Relaxed structures from a DFT study of gaseous V(OH); name: hydroxovanadium

They can include metastable forms and fragments. An ion may have rearranged or come apart. Learned potentials proposed many of the starting structures.

The neutral form of V(OH) (1 H, 1 O and 1 V atoms, quintet), relaxed in ωB97X-D3(BJ):
3
pbc="F F F"
V -0.668 0.456 -1.178
O 0.022 0.115 0.467
H 0.647 -0.571 0.711

The cation of V(OH) (1 H, 1 O and 1 V atoms, charge +1, quartet), relaxed in ωB97X-D3(BJ):
3
pbc="F F F"
V -0.719 0.511 -1.142
O 0.051 0.022 0.326
H 0.668 -0.534 0.816

The anion of V(OH) (1 H, 1 O and 1 V atoms, charge -1, quartet), relaxed in ωB97X-D3(BJ):
3
pbc="F F F"
V -0.655 0.424 -1.2
O 0.01 0.142 0.526
H 0.645 -0.567 0.674
